Relaxed point defects in TaNbC2 (I41/amd)

Each is one defect in a periodic cell, named by the atoms that it adds and removes. Nearby atoms may have rearranged, and its site needn't be the most stable one. Unless it was free, the lattice is the bulk crystal's, which may come from another functional.

One interstitial H atom (C20HNb10Ta10), relaxed in r2SCAN with the lattice free:
41
Lattice="-13.4542 4.4978 0.0099 17.9473 -13.4683 -0.0044 20.1762 -6.7519 4.4698" pbc="T T T"
C 13.478 -11.23 0.012
Ta 9.013 -8.959 0.003
C 4.508 -6.737 0.014
C 8.996 -6.736 0.019
Ta -0.009 -4.481 0.017
Ta 4.504 -4.492 0.042
C 0.022 -2.241 0.014
Ta 0.004 -0.015 0.009
C -8.956 2.251 0.009
H 10.642 -7.354 1.61
Nb 20.195 -13.49 2.226
C 22.449 -13.466 2.21
Ta 13.491 -11.243 2.233
C 15.719 -11.217 2.249
Ta 17.977 -11.248 2.212
C 20.179 -11.229 2.249
C 13.476 -8.991 2.217
Nb 15.697 -9.001 2.208
Ta 13.52 -6.736 2.235
C 4.498 -4.492 2.201
Nb 6.751 -4.454 2.217
C 8.988 -4.498 2.213
Nb 11.226 -4.455 2.233
C 6.744 -2.276 2.248
Ta 4.472 -2.239 2.216
C 0.007 -0.013 2.216
Nb 11.272 -9.127 2.28
Ta 8.846 -6.709 2.276
C 11.269 -6.707 2.287
C 2.268 -2.252 2.253
Nb 17.988 -8.957 4.315
C 26.933 -15.729 4.449
C 31.412 -15.728 4.448
Nb 26.914 -13.492 4.449
C 22.429 -11.239 4.448
C 13.466 -6.749 4.44
C 17.951 -6.746 4.441
Nb 13.46 -4.511 4.449
Nb 22.443 -13.486 4.456
Nb 22.436 -8.997 4.462
Ta 15.721 -6.771 4.468
